Relaxed structures from a DFT study of OH adsorbed on Al/Ir-terminated IrAl(110)

They can include metastable forms and reference structures, such as a clean host or a free molecule. Learned potentials proposed many of the starting structures, and made any amorphous part.

A slab (Al32HIr32O), relaxed in rev-vdW-DF2 with the first 32 atoms held:
66
Lattice="10.4141 0 0 -3.4714 9.8185 0 0 0 22.5" pbc="T T F"
Ir 0.868 1.227 6
Al 3.471 1.227 6
Ir 6.075 1.227 6
Al 8.678 1.227 6
Al 0 3.682 6
Ir 2.603 3.682 6
Al 5.207 3.682 6
Ir 7.81 3.682 6
Ir -0.868 6.136 6
Al 1.736 6.136 6
Ir 4.339 6.136 6
Al 6.943 6.136 6
Al -1.736 8.591 6
Ir 0.868 8.591 6
Al 3.471 8.591 6
Ir 6.075 8.591 6
Al 0 0 8.126
Ir 2.603 0 8.126
Al 5.207 0 8.126
Ir 7.81 0 8.126
Ir -0.868 2.455 8.126
Al 1.736 2.455 8.126
Ir 4.339 2.455 8.126
Al 6.943 2.455 8.126
Al -1.736 4.909 8.126
Ir 0.868 4.909 8.126
Al 3.471 4.909 8.126
Ir 6.075 4.909 8.126
Ir -2.603 7.364 8.126
Al 0 7.364 8.126
Ir 2.603 7.364 8.126
Al 5.207 7.364 8.126
Ir 6.071 1.227 10.198
Ir 2.601 3.681 10.2
Ir 7.81 3.682 10.202
Ir -0.869 6.141 10.197
Ir 4.339 6.136 10.197
Ir 0.878 8.584 10.185
Ir 6.074 8.593 10.199
Ir 0.854 1.237 10.267
Al 3.469 1.231 10.259
Al 8.669 1.222 10.262
Al 0.002 3.692 10.262
Al 5.206 3.683 10.274
Al 1.74 6.139 10.27
Al 6.941 6.137 10.274
Al -1.74 8.592 10.259
Al 3.47 8.586 10.27
Ir 9.409 2.552 12.247
Ir -0.798 9.769 12.241
Ir 4.322 2.453 12.278
Ir 0.878 4.911 12.264
Ir 6.055 4.923 12.278
Ir -2.608 7.381 12.278
Ir 2.608 7.361 12.281
Ir 4.341 9.808 12.264
Al 1.749 2.457 12.541
Al 6.887 2.46 12.522
Al 3.47 4.913 12.54
Al 8.655 4.961 12.522
Al 0.012 7.348 12.54
Al 5.203 7.364 12.54
Al 1.755 9.813 12.541
Al 6.944 9.804 12.54
O 0.451 1.52 13.733
H 0.224 1.681 14.671

A slab (Al32HIr32O), relaxed in rev-vdW-DF2 with the first 32 atoms held:
66
Lattice="10.4141 0 0 -3.4714 9.8185 0 0 0 22.5" pbc="T T F"
Ir 0.868 1.227 6
Al 3.471 1.227 6
Ir 6.075 1.227 6
Al 8.678 1.227 6
Al 0 3.682 6
Ir 2.603 3.682 6
Al 5.207 3.682 6
Ir 7.81 3.682 6
Ir -0.868 6.136 6
Al 1.736 6.136 6
Ir 4.339 6.136 6
Al 6.943 6.136 6
Al -1.736 8.591 6
Ir 0.868 8.591 6
Al 3.471 8.591 6
Ir 6.075 8.591 6
Al 0 0 8.126
Ir 2.603 0 8.126
Al 5.207 0 8.126
Ir 7.81 0 8.126
Ir -0.868 2.455 8.126
Al 1.736 2.455 8.126
Ir 4.339 2.455 8.126
Al 6.943 2.455 8.126
Al -1.736 4.909 8.126
Ir 0.868 4.909 8.126
Al 3.471 4.909 8.126
Ir 6.075 4.909 8.126
Ir -2.603 7.364 8.126
Al 0 7.364 8.126
Ir 2.603 7.364 8.126
Al 5.207 7.364 8.126
Ir 0.864 1.228 10.203
Ir 6.062 1.248 10.229
Ir 2.615 3.665 10.211
Ir 7.802 3.68 10.208
Ir -0.869 6.138 10.195
Ir 4.331 6.144 10.19
Ir 0.857 8.59 10.191
Ir 6.072 8.597 10.193
Al 3.466 1.234 10.303
Al 8.673 1.233 10.284
Al -0.003 3.682 10.266
Al 5.209 3.687 10.27
Al 1.732 6.131 10.275
Al 6.952 6.157 10.257
Al -1.743 8.594 10.264
Al 3.468 8.596 10.256
Ir 6.074 4.978 12.227
Ir -0.871 2.478 12.286
Ir 4.278 2.577 12.31
Ir 0.843 4.909 12.273
Ir -2.602 7.389 12.28
Ir 2.6 7.372 12.271
Ir -0.896 9.79 12.283
Ir 4.309 9.806 12.266
Al 1.696 9.788 12.395
Al 10.38 0.009 12.53
Al 1.723 2.452 12.52
Al 8.668 4.934 12.522
Al 3.435 4.97 12.505
Al -0.011 7.343 12.537
Al 5.208 7.394 12.537
Al 7.005 2.448 12.664
O 5.751 2.41 14.015
H 5.669 1.631 14.595
